Relaxed structures from a DFT study of one Ru atom on free-standing monolayer 1H-TaS2 with one Ta vacancy

They can include metastable forms and reference structures, such as a clean host or a free molecule. Learned potentials proposed many of the starting structures, and made any amorphous part.

A slab (RuS32Ta15, net moment 2 μB), relaxed in rev-vdW-DF2:
48
Lattice="13.3021 0 0 -6.6511 11.52 0 0 0 17" pbc="T T F"
S 3.307 1.91 6.611
S 6.649 1.9 6.586
S 9.992 1.912 6.615
S -1.679 4.82 6.604
S 1.675 4.823 6.602
S 4.967 4.812 6.585
S 8.33 4.811 6.586
S -3.321 7.658 6.602
S 3.312 7.658 6.602
S 6.651 7.701 6.61
S -1.642 10.565 6.604
S 1.637 10.563 6.605
S -0.002 1.894 6.677
S -0.002 7.681 6.678
S -5.018 10.576 6.67
S 5.01 10.574 6.679
Ta -1.604 2.89 8.131
Ta 1.607 2.894 8.125
Ta -4.948 8.691 8.127
Ta 4.95 8.679 8.125
Ta -3.351 11.459 8.126
Ta 3.345 11.465 8.132
Ta 6.653 0.002 8.185
Ta 5.042 2.916 8.151
Ta 8.251 2.917 8.153
Ta -0.001 5.691 8.188
Ta 6.648 5.696 8.151
Ta -3.325 5.759 8.185
Ta 3.329 5.759 8.187
Ta -1.728 8.675 8.187
Ta 1.722 8.674 8.188
S 3.299 1.906 9.661
S 6.648 1.92 9.741
S 9.996 1.909 9.666
S 4.985 4.802 9.742
S 8.313 4.803 9.741
S -0.002 7.681 9.7
S 6.651 7.711 9.662
S -1.649 10.575 9.749
S -1.686 4.813 9.753
S 1.678 4.811 9.75
S -3.333 7.66 9.75
S 3.324 7.661 9.751
S 1.639 10.572 9.753
S -0.003 2.136 9.909
S -4.805 10.455 9.914
S 4.8 10.456 9.907
Ru 13.297 0.003 10.415

A slab (RuS32Ta15, net moment 2 μB), relaxed in rev-vdW-DF2:
48
Lattice="13.3021 0 0 -6.6511 11.52 0 0 0 17" pbc="T T F"
S 3.308 1.978 6.704
S -3.245 7.611 6.688
S 6.592 7.666 6.705
S -1.563 10.524 6.689
S 6.727 1.925 6.758
S 8.348 4.731 6.758
S 1.66 4.806 6.802
S 4.991 4.799 6.781
S 0.032 7.661 6.799
S 3.319 7.68 6.802
S 10.058 1.873 6.918
S -1.635 4.762 6.858
S -5.009 10.572 6.931
S 1.709 10.554 6.859
S -0.012 1.902 7.014
S 4.998 10.581 7.017
Ta 3.53 0.086 8.191
Ta 8.343 8.421 8.191
Ta 6.647 0.045 8.344
Ta 5.046 2.833 8.304
Ta 6.721 5.733 8.304
Ta 9.936 5.741 8.344
Ta -1.655 8.635 8.304
Ta 1.621 2.914 8.353
Ta 8.334 2.867 8.382
Ta 0.026 5.77 8.393
Ta 3.319 5.764 8.351
Ta 1.667 8.611 8.393
Ta 4.938 8.659 8.354
Ta -1.663 2.89 8.518
Ta 3.314 11.517 8.519
S -5.308 10.745 9.009
S 3.338 1.885 9.853
S 6.636 1.925 9.928
S 5.016 4.784 9.863
S 8.302 4.809 9.927
S -3.334 7.718 9.865
S -0.037 7.701 9.928
S 6.688 7.686 9.853
S -1.7 10.548 9.864
S 1.692 4.837 9.951
S -1.685 4.874 9.961
S 3.308 7.636 9.951
S 1.586 10.541 9.962
S 9.815 2.014 10.238
Ru 11.752 0.894 10.312
S 0.169 2.294 10.286
S 4.747 10.226 10.285

A slab (RuS32Ta15, net moment 2 μB), relaxed in rev-vdW-DF2:
48
Lattice="13.3021 0 0 -6.6511 11.52 0 0 0 17" pbc="T T F"
S 3.315 1.914 6.949
S 6.644 1.915 6.925
S -1.672 4.792 6.938
S 1.667 4.79 6.935
S 4.981 4.804 6.922
S 8.316 4.809 6.925
S -3.341 7.685 6.935
S 3.336 7.682 6.935
S 6.651 7.692 6.949
S -1.675 10.57 6.935
S 1.666 10.572 6.938
S 0 1.863 6.951
S 9.977 1.92 6.957
S -0.001 7.681 6.976
S -5.043 10.592 6.95
S 5.038 10.589 6.952
Ta 6.647 0.009 8.5
Ru 13.3 0.002 8.5
Ta -1.629 2.846 8.5
Ta 1.639 2.848 8.5
Ta 5.012 2.902 8.5
Ta 8.27 2.906 8.5
Ta 0.003 5.701 8.5
Ta 3.343 5.75 8.5
Ta 6.644 5.729 8.5
Ta 9.968 5.76 8.5
Ta -5.003 8.685 8.5
Ta -1.708 8.666 8.5
Ta 1.715 8.667 8.5
Ta 5.004 8.676 8.5
Ta -3.372 11.51 8.5
Ta 3.372 11.509 8.5
S 0 1.862 10.049
S 9.977 1.92 10.043
S -0.001 7.68 10.024
S -5.043 10.592 10.049
S 5.039 10.589 10.048
S 3.315 1.913 10.05
S 6.644 1.915 10.075
S -1.672 4.792 10.062
S 1.667 4.79 10.065
S 4.981 4.804 10.078
S 8.316 4.809 10.075
S -3.341 7.685 10.065
S 3.336 7.681 10.065
S 6.651 7.692 10.051
S -1.675 10.57 10.065
S 1.665 10.572 10.062
